Relaxed point defects in Ba2AsS3I (Pnma)

Each is one defect in a periodic cell, named by the atoms that it adds and removes. Nearby atoms may have rearranged, and its site needn't be the most stable one. Unless it was free, the lattice is the bulk crystal's, which may come from another functional.

One As vacancy (As7Ba16I8S24, charge -1), relaxed in r2SCAN+rVV10:
55
Lattice="0 6.963 -9.7023 0 -6.963 -9.7023 -12.4224 0 0" pbc="T T T"
S -3.559 -0.095 -18.701
S -1.215 1.744 -16.536
Ba -1.976 -1.79 -16.381
Ba -4.476 1.741 -16.211
I -5.501 -1.734 -15.485
S -9.73 -0.156 -15.35
As -11.237 -1.741 -14.835
As -1.235 1.741 -14.302
S -2.676 0.083 -13.853
S -2.674 3.4 -13.851
S -2.589 -3.554 -13.805
I -6.928 1.743 -13.681
Ba -7.955 -1.643 -12.916
Ba -10.558 1.743 -12.91
S -11.181 -1.674 -12.59
S -4.967 -1.713 -11.674
S -4.966 5.203 -11.674
Ba -4.187 -5.225 -11.528
Ba -4.368 1.74 -11.485
Ba -1.71 -1.716 -11.328
Ba -1.71 5.198 -11.328
I -0.756 1.74 -10.669
I -0.682 -5.218 -10.588
S -8.85 0.694 -10.573
S -8.853 2.792 -10.573
S -8.759 -3.515 -10.363
As -7.32 -5.222 -9.913
As -5.018 -1.733 -9.433
As -5.018 5.217 -9.433
S -3.56 -3.386 -9.001
S -3.584 -0.068 -8.984
S -3.585 3.55 -8.987
I -11.663 -1.707 -8.789
I -11.66 5.189 -8.789
Ba -10.579 -5.222 -8.073
Ba -10.694 1.746 -8.087
Ba -8.144 -1.276 -7.955
Ba -8.145 4.762 -7.956
S -7.405 -5.225 -7.702
S -7.477 1.743 -7.554
S -1.274 1.744 -6.796
Ba -1.974 -1.693 -6.679
Ba -4.678 1.742 -6.494
I -5.504 -1.747 -5.783
S -9.73 -3.322 -5.649
S -9.839 -0.031 -5.506
S -9.84 3.516 -5.508
As -11.236 -1.736 -5.132
As -1.155 1.741 -4.564
S -2.589 0.073 -4.105
I -6.938 1.747 -3.77
Ba -7.955 -1.832 -3.214
S -11.181 -1.806 -2.887
Ba -10.405 1.745 -2.947
S -8.76 0.037 -0.664

One As vacancy (As7Ba16I8S24, charge +1), loosely relaxed in r2SCAN+rVV10:
55
Lattice="0 6.963 -9.7023 0 -6.963 -9.7023 -12.4224 0 0" pbc="T T T"
S -3.612 -0.089 -18.7
S -1.278 1.749 -16.522
Ba -1.996 -1.763 -16.403
Ba -4.527 1.706 -16.174
I -5.506 -1.793 -15.544
S -9.81 -0.068 -15.344
As -11.236 -1.709 -14.822
As -1.243 1.727 -14.278
S -2.632 -3.565 -13.834
S -2.673 0.057 -13.848
S -2.684 3.382 -13.834
I -7.019 1.667 -13.591
Ba -7.903 -1.78 -13.016
Ba -10.535 1.736 -12.801
S -11.118 -1.613 -12.577
S -5.005 -1.735 -11.667
S -5 5.22 -11.675
Ba -4.243 -5.246 -11.563
Ba -4.342 1.719 -11.489
Ba -1.738 -1.74 -11.336
Ba -1.756 5.192 -11.33
I -0.74 -5.214 -10.648
I -0.75 1.732 -10.624
S -8.817 -3.5 -10.458
S -8.853 3.059 -10.369
As -7.394 -5.196 -10.004
S -7.519 1.48 -9.987
As -5.059 -1.766 -9.423
As -5.065 5.224 -9.436
S -3.627 -3.436 -9
S -3.6 -0.116 -8.984
S -3.643 3.545 -8.99
I -11.613 -1.634 -8.827
I -11.676 5.187 -8.799
Ba -10.764 -5.212 -8.116
Ba -10.797 1.769 -7.951
S -7.507 1.361 -7.909
Ba -8.21 5.256 -7.933
S -7.497 -5.231 -7.767
Ba -8.202 -1.828 -7.826
S -1.3 1.76 -6.821
Ba -1.976 -1.794 -6.706
Ba -4.518 1.703 -6.505
I -5.494 -1.787 -5.754
S -9.855 -3.435 -5.592
S -9.817 -0.113 -5.502
S -9.777 3.578 -5.535
As -11.276 -1.768 -5.093
As -1.199 1.735 -4.58
S -2.618 0.051 -4.163
I -6.969 1.693 -3.976
Ba -7.948 -1.811 -3.192
Ba -10.469 1.743 -3.011
S -11.186 -1.858 -2.854
S -8.851 0.101 -0.753

One As vacancy (As7Ba16I8S24, charge +3), loosely relaxed in r2SCAN+rVV10:
55
Lattice="0 6.963 -9.7023 0 -6.963 -9.7023 -12.4224 0 0" pbc="T T T"
S -3.61 -0.073 -18.705
S -1.307 1.732 -16.535
Ba -1.983 -1.749 -16.396
Ba -4.569 1.707 -16.149
I -5.492 -1.79 -15.571
S -9.831 -0.048 -15.343
As -11.236 -1.702 -14.809
As -1.279 1.72 -14.301
S -2.646 -3.544 -13.82
S -2.689 0.05 -13.84
S -2.663 3.409 -13.839
I -7.038 1.651 -13.528
Ba -7.913 -1.814 -13.041
Ba -10.565 1.74 -12.836
S -11.107 -1.585 -12.568
S -4.971 -1.758 -11.703
S -4.966 5.195 -11.701
Ba -4.266 -5.234 -11.575
Ba -4.294 1.746 -11.548
Ba -1.678 -1.724 -11.342
Ba -1.706 5.209 -11.338
I -0.778 -5.206 -10.665
I -0.762 1.757 -10.62
S -8.83 -3.532 -10.474
S -8.834 3.035 -10.3
As -7.42 -5.225 -10.015
S -7.507 1.551 -9.826
As -4.97 -1.759 -9.482
As -4.989 5.208 -9.476
S -3.609 -3.446 -8.99
S -3.593 -0.076 -9.014
S -3.619 3.521 -8.995
I -11.58 -1.617 -8.833
I -11.674 5.187 -8.809
Ba -10.791 -5.218 -8.142
Ba -10.856 1.768 -7.911
Ba -8.219 5.322 -7.887
S -7.51 -5.249 -7.776
Ba -8.185 -1.905 -7.826
S -7.552 1.406 -7.801
S -1.316 1.749 -6.792
Ba -1.954 -1.778 -6.709
Ba -4.508 1.702 -6.466
I -5.473 -1.793 -5.802
S -9.854 -3.461 -5.618
S -9.744 -0.134 -5.536
S -9.788 3.583 -5.532
As -11.24 -1.769 -5.132
As -1.252 1.73 -4.555
S -2.659 0.042 -4.149
I -6.955 1.686 -3.989
Ba -7.918 -1.812 -3.242
Ba -10.47 1.701 -3.033
S -11.15 -1.827 -2.889
S -8.839 0.053 -0.777

One As vacancy (As7Ba16I8S24, charge -2, atomic moments summing to 0.6 μB), loosely relaxed in r2SCAN+rVV10:
55
Lattice="0 6.963 -9.7023 0 -6.963 -9.7023 -12.4224 0 0" pbc="T T T"
S -3.555 -0.086 -18.679
S -1.215 1.752 -16.504
Ba -1.989 -1.803 -16.362
Ba -4.472 1.741 -16.181
I -5.51 -1.731 -15.471
S -9.79 -0.149 -15.262
As -11.264 -1.798 -14.848
As -1.195 1.743 -14.268
S -2.61 -3.568 -13.804
S -2.65 0.087 -13.826
S -2.656 3.391 -13.817
I -6.927 1.741 -13.675
Ba -7.981 -1.669 -12.868
Ba -10.458 1.745 -12.745
S -11.23 -1.86 -12.607
S -4.954 -1.745 -11.669
S -4.954 5.246 -11.668
Ba -4.209 -5.231 -11.519
Ba -4.417 1.732 -11.46
Ba -1.714 -1.741 -11.321
Ba -1.715 5.215 -11.321
I -0.769 1.738 -10.66
I -0.68 -5.222 -10.58
S -8.878 0.25 -10.592
S -8.878 3.234 -10.591
S -8.78 -3.537 -10.338
As -7.342 -5.222 -9.895
As -5.016 -1.747 -9.43
As -5.016 5.231 -9.43
S -3.561 -3.399 -8.985
S -3.581 -0.08 -8.984
S -3.585 3.557 -8.991
I -11.704 -1.742 -8.768
I -11.71 5.224 -8.764
Ba -10.56 1.74 -8.241
Ba -10.583 -5.221 -8.026
Ba -8.144 -1.322 -7.975
Ba -8.143 4.805 -7.973
S -7.4 -5.222 -7.676
S -7.433 1.74 -7.606
S -1.244 1.745 -6.809
Ba -1.988 -1.693 -6.658
Ba -4.682 1.739 -6.499
I -5.514 -1.755 -5.771
S -9.788 -3.331 -5.562
S -9.849 -0.014 -5.583
S -9.851 3.496 -5.585
As -11.263 -1.683 -5.146
As -1.161 1.741 -4.579
S -2.605 0.081 -4.105
I -6.945 1.745 -3.767
Ba -7.98 -1.807 -3.164
Ba -10.413 1.742 -2.987
S -11.23 -1.624 -2.905
S -8.781 0.057 -0.635

One As vacancy (As7Ba16I8S24, atomic moments summing to 0.6 μB), relaxed in r2SCAN+rVV10:
55
Lattice="0 6.963 -9.7023 0 -6.963 -9.7023 -12.4224 0 0" pbc="T T T"
S -3.619 -0.078 -18.693
S -1.273 1.747 -16.504
Ba -2.009 -1.756 -16.388
Ba -4.545 1.717 -16.164
I -5.522 -1.793 -15.559
S -9.729 -0.104 -15.39
As -11.228 -1.667 -14.84
As -1.267 1.721 -14.256
S -2.609 -3.57 -13.832
S -2.711 0.057 -13.837
S -2.715 3.371 -13.819
I -7.014 1.633 -13.575
Ba -7.925 -1.793 -13.03
Ba -10.533 1.767 -12.815
S -11.126 -1.534 -12.593
S -4.988 -1.789 -11.665
S -5 5.241 -11.675
Ba -4.245 -5.237 -11.562
Ba -4.42 1.685 -11.415
Ba -1.728 -1.728 -11.342
Ba -1.773 5.189 -11.339
I -0.73 -5.2 -10.635
I -0.781 1.746 -10.641
S -8.847 -3.487 -10.485
S -9.017 3.161 -10.478
As -7.382 -5.132 -9.98
S -7.375 0.987 -9.796
As -5.039 -1.782 -9.419
As -5.065 5.233 -9.438
S -3.6 -3.458 -8.996
S -3.558 -0.144 -8.977
S -3.638 3.557 -8.987
I -11.628 -1.632 -8.838
I -11.735 5.243 -8.788
Ba -10.699 -5.206 -8.097
Ba -10.736 1.775 -8.078
Ba -8.22 4.996 -8.018
Ba -8.176 -1.683 -7.883
S -7.47 -5.052 -7.756
S -7.458 1.482 -7.78
S -1.261 1.775 -6.836
Ba -1.982 -1.826 -6.702
Ba -4.495 1.684 -6.496
I -5.524 -1.794 -5.723
S -9.851 -3.385 -5.596
S -9.837 -0.075 -5.58
S -9.857 3.544 -5.52
As -11.29 -1.719 -5.154
As -1.175 1.729 -4.6
S -2.612 0.056 -4.179
I -6.951 1.676 -3.959
Ba -7.984 -1.86 -3.132
Ba -10.453 1.656 -3.01
S -11.239 -1.724 -2.913
S -8.797 0.111 -0.674

One As vacancy (As7Ba16I8S24, charge +2, atomic moments summing to 0.6 μB), relaxed in r2SCAN+rVV10:
55
Lattice="0 6.963 -9.7023 0 -6.963 -9.7023 -12.4224 0 0" pbc="T T T"
S -3.627 -0.101 -18.705
S -1.303 1.742 -16.55
Ba -1.999 -1.761 -16.413
Ba -4.539 1.708 -16.172
I -5.502 -1.804 -15.552
S -9.843 -0.052 -15.343
As -11.24 -1.716 -14.812
As -1.239 1.72 -14.309
S -2.66 0.048 -13.861
S -2.644 -3.564 -13.829
S -2.663 3.383 -13.849
I -7.036 1.662 -13.507
Ba -7.904 -1.828 -13.034
Ba -10.579 1.726 -12.848
S -11.109 -1.613 -12.57
S -4.995 -1.73 -11.681
S -4.997 5.193 -11.689
Ba -4.25 -5.252 -11.563
Ba -4.247 1.713 -11.541
Ba -1.721 -1.742 -11.333
Ba -1.75 5.192 -11.338
I -0.767 -5.219 -10.667
I -0.744 1.738 -10.626
S -8.821 -3.536 -10.474
S -8.87 3.064 -10.29
As -7.399 -5.228 -10.018
S -7.526 1.605 -9.832
As -5.071 5.208 -9.452
As -5.056 -1.762 -9.443
S -3.637 -3.437 -9.007
S -3.62 -0.099 -8.991
S -3.666 3.522 -8.994
I -11.584 -1.617 -8.835
I -11.684 5.181 -8.809
Ba -10.802 -5.219 -8.136
Ba -10.892 1.767 -7.885
Ba -8.227 5.361 -7.883
S -7.512 -5.254 -7.773
Ba -8.189 -1.961 -7.809
S -7.563 1.372 -7.83
S -1.332 1.766 -6.813
Ba -1.978 -1.805 -6.726
Ba -4.477 1.684 -6.462
I -5.485 -1.796 -5.779
S -9.869 -3.465 -5.607
S -9.758 -0.131 -5.534
S -9.772 3.583 -5.545
As -11.252 -1.771 -5.117
As -1.216 1.734 -4.569
S -2.625 0.043 -4.168
I -6.951 1.687 -3.992
Ba -7.924 -1.785 -3.246
Ba -10.467 1.725 -3.031
S -11.158 -1.842 -2.878
S -8.85 0.068 -0.778

One Ba vacancy (As8Ba15I8S24, charge -2), relaxed in r2SCAN+rVV10:
55
Lattice="0 6.963 -9.7023 0 -6.963 -9.7023 -12.4224 0 0" pbc="T T T"
S -3.604 -0.078 -18.695
S -1.249 1.748 -16.542
Ba -1.972 -1.734 -16.407
Ba -4.468 1.741 -16.148
I -5.485 -1.742 -15.413
S -9.876 -0.096 -15.224
As -11.265 -1.81 -14.881
As -1.093 1.744 -14.277
S -2.613 -3.562 -13.858
S -2.595 0.087 -13.876
S -2.598 3.399 -13.873
I -6.938 1.743 -13.603
Ba -8.093 -1.555 -12.902
S -11.243 -2.056 -12.653
S -5.001 -1.735 -11.664
S -5.001 5.226 -11.664
Ba -4.226 -5.223 -11.539
Ba -4.202 1.739 -11.544
Ba -1.705 -1.701 -11.37
Ba -1.706 5.187 -11.371
I -0.651 1.742 -10.803
I -0.706 -5.223 -10.654
S -8.813 -3.559 -10.389
S -8.733 0.056 -10.295
S -8.729 3.43 -10.291
As -7.376 -5.221 -9.952
As -7.323 1.741 -9.908
As -5.056 -1.737 -9.428
As -5.056 5.223 -9.428
S -3.606 -3.401 -8.995
S -3.605 -0.078 -8.982
S -3.607 3.562 -8.985
I -11.713 -1.751 -8.823
I -11.707 5.239 -8.826
Ba -10.676 1.74 -8.264
Ba -10.704 -5.219 -8.013
Ba -8.193 -1.768 -7.801
Ba -8.189 5.255 -7.798
S -7.434 -5.219 -7.706
S -7.388 1.74 -7.664
S -1.233 1.746 -6.848
Ba -1.97 -1.75 -6.706
Ba -4.478 1.742 -6.455
I -5.486 -1.737 -5.713
S -9.825 -0.024 -5.69
S -9.825 3.51 -5.691
S -9.876 -3.381 -5.521
As -11.265 -1.666 -5.178
As -1.158 1.743 -4.607
S -2.612 0.083 -4.159
I -6.939 1.743 -3.89
Ba -8.093 -1.92 -3.198
Ba -10.399 1.743 -3.073
S -11.244 -1.423 -2.95
S -8.814 0.081 -0.683

One Ba vacancy (As8Ba15I8S24), loosely relaxed in r2SCAN+rVV10:
55
Lattice="0 6.963 -9.7023 0 -6.963 -9.7023 -12.4224 0 0" pbc="T T T"
S -3.444 -0.086 -18.658
Ba -1.882 -1.982 -16.483
Ba -4.525 1.766 -16.287
I -5.423 -1.679 -15.555
S -9.806 -0.056 -15.131
As -11.202 -1.757 -14.783
S -2.393 0.176 -14.217
As -1.008 1.906 -14.111
S -2.595 -3.564 -13.853
S -2.589 3.453 -13.928
I -6.985 1.87 -13.725
Ba -7.862 -1.749 -13.018
S -11.135 -1.823 -12.537
Ba -10.383 1.639 -12.535
S -4.88 -1.653 -11.744
S -4.854 5.312 -11.664
Ba -4.228 1.725 -11.629
Ba -4.155 -5.245 -11.545
Ba -1.656 -1.771 -11.374
Ba -1.641 5.258 -11.306
I -0.671 -5.227 -10.565
S -8.621 -3.562 -10.616
I -0.767 1.733 -10.605
S -8.695 0.009 -10.403
S -8.71 3.375 -10.329
As -7.291 -5.259 -10.058
As -7.286 1.686 -9.898
As -5.036 -1.721 -9.501
As -4.994 5.289 -9.42
S -3.655 3.529 -9.052
S -3.538 -3.366 -9.044
S -3.645 -0.025 -9.041
I -11.708 -1.599 -8.816
I -11.647 5.148 -8.797
Ba -8.305 -2.076 -7.974
Ba -10.59 1.716 -8.048
Ba -8.302 5.521 -7.852
S -7.411 -5.211 -7.814
S -7.414 1.602 -7.683
Ba -2.001 -1.563 -6.786
S -1.198 1.717 -6.813
S -0.163 -4.548 -6.566
Ba -4.51 1.752 -6.493
S -10.82 -3.77 -5.87
I -5.516 -1.756 -5.87
S -9.746 3.54 -5.562
S -9.667 -0.431 -5.536
As -11.457 -1.656 -5.048
As -1.139 1.733 -4.561
S -2.583 0.074 -4.141
I -6.859 1.714 -3.967
Ba -7.775 -1.704 -3.12
S -11.097 -1.964 -2.889
Ba -10.386 1.763 -2.941
S -8.733 0.066 -0.819

One Ba vacancy (As8Ba15I8S24, charge -1, atomic moments summing to 0.7 μB), relaxed in r2SCAN+rVV10:
55
Lattice="0 6.963 -9.7023 0 -6.963 -9.7023 -12.4224 0 0" pbc="T T T"
S -3.607 -0.073 -18.698
S -1.243 1.748 -16.549
Ba -1.999 -1.736 -16.421
Ba -4.471 1.741 -16.144
I -5.493 -1.748 -15.435
S -9.851 -0.169 -15.226
As -11.325 -1.826 -14.816
As -1.102 1.743 -14.283
S -2.604 -3.559 -13.859
S -2.595 0.081 -13.885
S -2.597 3.403 -13.882
I -6.953 1.744 -13.606
Ba -8.028 -1.581 -12.875
S -11.221 -2.052 -12.613
S -4.988 -1.733 -11.67
S -4.989 5.228 -11.669
Ba -4.192 1.739 -11.56
Ba -4.219 -5.226 -11.55
Ba -1.715 -1.699 -11.36
Ba -1.715 5.181 -11.36
I -0.649 1.742 -10.821
I -0.717 -5.222 -10.65
S -8.813 -3.568 -10.384
S -8.744 0.082 -10.322
S -8.735 3.409 -10.318
As -7.363 -5.224 -9.93
As -7.303 1.742 -9.889
As -5.046 -1.735 -9.434
As -5.047 5.222 -9.433
S -3.61 -3.407 -9
S -3.607 -0.072 -8.986
S -3.61 3.555 -8.99
I -11.711 -1.754 -8.804
I -11.706 5.239 -8.801
Ba -10.709 1.745 -8.305
Ba -10.719 -5.219 -8.05
Ba -8.165 -1.749 -7.855
Ba -8.164 5.239 -7.851
S -7.458 -5.225 -7.69
S -7.418 1.739 -7.654
S -1.226 1.747 -6.847
Ba -1.997 -1.751 -6.72
Ba -4.478 1.742 -6.45
I -5.493 -1.732 -5.735
S -9.835 -0.043 -5.694
S -9.837 3.533 -5.696
S -9.846 -3.306 -5.529
As -11.322 -1.649 -5.115
As -1.154 1.743 -4.605
S -2.602 0.079 -4.162
I -6.954 1.744 -3.885
Ba -8.027 -1.895 -3.174
Ba -10.404 1.744 -3.035
S -11.22 -1.428 -2.911
S -8.819 0.089 -0.682

One Ba vacancy (As8Ba15I8S24, charge +2), relaxed in r2SCAN+rVV10:
55
Lattice="0 6.963 -9.7023 0 -6.963 -9.7023 -12.4224 0 0" pbc="T T T"
S -3.575 -0.103 -18.695
S -1.183 1.583 -16.593
Ba -1.987 -1.852 -16.427
Ba -4.572 1.702 -16.223
I -5.426 -1.757 -15.427
S -10.54 0.253 -15.045
As -11.425 -1.963 -14.634
As -1.224 1.612 -14.438
S -2.29 3.406 -13.857
S -2.366 -3.65 -13.811
S -2.586 0.022 -13.841
I -7.073 1.794 -13.696
S -11.474 1.345 -13.615
Ba -7.924 -1.548 -12.844
S -11.158 -2.019 -12.473
S -4.883 -1.796 -11.72
S -4.886 5.151 -11.691
Ba -4.255 1.753 -11.569
Ba -4.166 -5.226 -11.549
Ba -1.639 -1.733 -11.228
Ba -1.682 5.189 -11.197
I -0.651 -5.269 -10.732
I -0.703 1.76 -10.727
S -8.713 -3.497 -10.379
S -8.837 0.131 -10.388
S -8.758 3.484 -10.355
As -7.378 1.771 -9.984
As -7.327 -5.182 -9.884
As -4.991 -1.787 -9.487
As -4.988 5.176 -9.451
S -3.544 -3.442 -8.99
S -3.612 -0.081 -9.031
S -3.569 3.507 -8.99
I -11.619 5.282 -8.672
I -11.587 -1.832 -8.564
Ba -10.679 -5.233 -8.288
Ba -10.633 1.812 -8.261
Ba -8.065 -1.591 -7.964
Ba -8.049 5.231 -7.927
S -7.418 1.754 -7.72
S -7.564 -5.196 -7.633
S -1.205 1.633 -6.868
Ba -2.042 -1.703 -6.769
Ba -4.501 1.711 -6.483
I -5.471 -1.805 -5.755
S -9.723 -0.101 -5.579
S -9.665 3.81 -5.58
As -11.632 -0.841 -4.855
As -1.124 1.524 -4.653
S -2.645 -0.019 -4.135
I -6.878 1.742 -3.893
Ba -7.871 -1.793 -3.102
Ba -10.243 1.867 -3.003
S -11.184 -1.403 -2.852
S -8.761 0.131 -0.7

One Ba vacancy (As8Ba15I8S24, charge +4), loosely relaxed in r2SCAN+rVV10:
55
Lattice="0 6.963 -9.7023 0 -6.963 -9.7023 -12.4224 0 0" pbc="T T T"
S -3.678 -0.133 -18.667
S -1.312 1.593 -16.637
Ba -2.048 -1.781 -16.523
Ba -4.695 1.707 -16.247
I -5.373 -1.86 -15.43
As -11.592 -2.108 -14.824
As -1.372 1.73 -14.497
S -10.523 0.728 -14.174
S -2.609 3.4 -13.89
S -2.388 -0.038 -13.777
S -0.724 -3.447 -13.705
I -7.02 1.683 -13.689
S -11.715 2.264 -13.702
S -10.942 -0.909 -12.945
Ba -7.679 -1.751 -12.774
S -4.702 -1.958 -11.761
S -4.906 5.184 -11.72
Ba -4.273 1.698 -11.576
Ba -4.277 -5.286 -11.43
Ba -1.732 5.162 -11.232
Ba -1.583 -1.685 -11.067
I -0.722 -5.329 -10.662
I -0.801 1.697 -10.615
S -8.928 -3.553 -10.418
S -8.74 0.016 -10.435
S -8.852 3.39 -10.421
As -7.398 1.748 -10.024
As -7.461 -5.183 -9.882
As -4.983 -1.892 -9.525
As -5.049 5.13 -9.482
S -3.669 -0.143 -9.055
S -3.592 3.486 -9.037
S -3.525 -3.487 -8.94
I -11.634 5.19 -8.721
I -11.625 -1.89 -8.52
Ba -10.638 1.681 -8.356
Ba -10.758 -5.329 -8.219
Ba -8.093 -1.7 -7.978
Ba -8.104 5.055 -7.922
S -7.501 1.744 -7.754
S -7.678 -5.148 -7.628
S -1.197 1.661 -6.98
Ba -2.12 -1.718 -6.748
Ba -4.633 1.64 -6.62
I -5.502 -1.763 -5.761
S -9.7 -0.186 -5.592
S -9.818 3.632 -5.461
As -11.599 -0.987 -4.924
As -0.791 1.294 -4.888
S -2.638 0.365 -4.166
I -6.911 1.709 -3.895
Ba -7.884 -1.863 -3.116
Ba -10.296 1.661 -2.952
S -11.224 -1.461 -2.871
S -8.785 0.041 -0.642

One Ba vacancy (As8Ba15I8S24, charge +1, atomic moments summing to 0.6 μB), loosely relaxed in r2SCAN+rVV10:
55
Lattice="0 6.963 -9.7023 0 -6.963 -9.7023 -12.4224 0 0" pbc="T T T"
S -3.444 -0.077 -18.647
Ba -1.867 -1.989 -16.485
Ba -4.44 1.77 -16.246
I -5.411 -1.672 -15.541
S -9.796 -0.078 -15.138
As -11.17 -1.797 -14.793
S -2.35 0.175 -14.213
As -0.986 1.921 -14.115
S -2.581 3.457 -13.939
S -2.613 -3.56 -13.846
I -6.971 1.87 -13.759
Ba -7.844 -1.727 -13.05
S -11.106 -1.897 -12.551
Ba -10.38 1.684 -12.563
S -4.881 -1.67 -11.736
S -4.859 5.342 -11.653
Ba -4.212 1.726 -11.633
Ba -4.128 -5.237 -11.528
Ba -1.642 -1.762 -11.376
Ba -1.636 5.261 -11.303
S -8.732 -3.517 -10.615
I -0.757 1.748 -10.616
I -0.639 -5.226 -10.547
S -8.719 0.018 -10.466
S -8.677 3.378 -10.323
As -7.594 -5.247 -9.949
As -7.284 1.657 -9.918
As -5.021 -1.708 -9.494
As -4.988 5.295 -9.41
S -3.544 -3.367 -9.031
S -3.629 -0.019 -9.044
S -3.666 3.528 -9.049
I -11.682 -1.604 -8.824
I -11.601 5.186 -8.801
Ba -10.625 1.724 -8.072
Ba -8.266 -1.909 -7.972
S -7.426 -5.209 -7.771
Ba -8.267 5.403 -7.805
S -7.433 1.51 -7.704
Ba -1.989 -1.55 -6.788
S -1.207 1.724 -6.81
S -0.148 -4.546 -6.579
Ba -4.52 1.748 -6.483
S -10.789 -3.768 -5.896
I -5.508 -1.766 -5.871
S -9.711 3.51 -5.589
S -9.665 -0.409 -5.541
As -11.439 -1.662 -5.065
As -1.16 1.74 -4.558
S -2.596 0.079 -4.133
I -6.88 1.714 -3.878
Ba -7.75 -1.722 -3.152
Ba -10.441 1.734 -3.029
S -11.078 -1.948 -2.898
S -8.831 0.013 -0.787

One Ba vacancy (As8Ba15I8S24, charge +3, atomic moments summing to 0.6 μB), relaxed in r2SCAN+rVV10:
55
Lattice="0 6.963 -9.7023 0 -6.963 -9.7023 -12.4224 0 0" pbc="T T T"
S -3.593 -0.113 -18.701
S -1.193 1.587 -16.609
Ba -1.978 -1.848 -16.445
Ba -4.569 1.697 -16.217
I -5.409 -1.763 -15.438
S -10.525 0.259 -15.064
As -11.412 -1.95 -14.637
As -1.217 1.61 -14.454
S -2.293 3.391 -13.857
S -2.355 -3.649 -13.819
S -2.561 0.01 -13.846
S -11.454 1.37 -13.649
I -7.073 1.794 -13.625
Ba -7.892 -1.592 -12.887
S -11.132 -2.001 -12.478
S -4.881 -1.783 -11.72
S -4.895 5.125 -11.695
Ba -4.158 -5.225 -11.552
Ba -4.214 1.736 -11.585
Ba -1.629 -1.744 -11.231
Ba -1.683 5.187 -11.206
I -0.647 -5.275 -10.735
I -0.666 1.758 -10.712
S -8.708 -3.493 -10.398
S -8.892 0.095 -10.386
S -8.808 3.532 -10.337
As -7.318 -5.172 -9.89
As -7.602 1.776 -9.9
As -4.994 -1.79 -9.488
As -4.998 5.165 -9.457
S -3.551 -3.443 -8.992
S -3.63 -0.076 -9.027
S -3.588 3.491 -8.996
I -11.588 5.262 -8.698
I -11.569 -1.801 -8.58
Ba -10.702 -5.221 -8.3
Ba -10.716 1.818 -8.163
Ba -8.06 -1.7 -7.926
Ba -8.04 5.353 -7.879
S -7.411 1.747 -7.704
S -7.573 -5.174 -7.635
S -1.21 1.63 -6.864
Ba -2.031 -1.725 -6.774
Ba -4.44 1.711 -6.454
I -5.461 -1.805 -5.753
S -9.697 -0.11 -5.579
S -9.647 3.819 -5.591
As -11.616 -0.852 -4.858
As -1.118 1.521 -4.645
S -2.638 -0.024 -4.14
I -6.886 1.748 -3.921
Ba -7.848 -1.747 -3.146
Ba -10.254 1.871 -3.007
S -11.168 -1.416 -2.859
S -8.75 0.14 -0.712
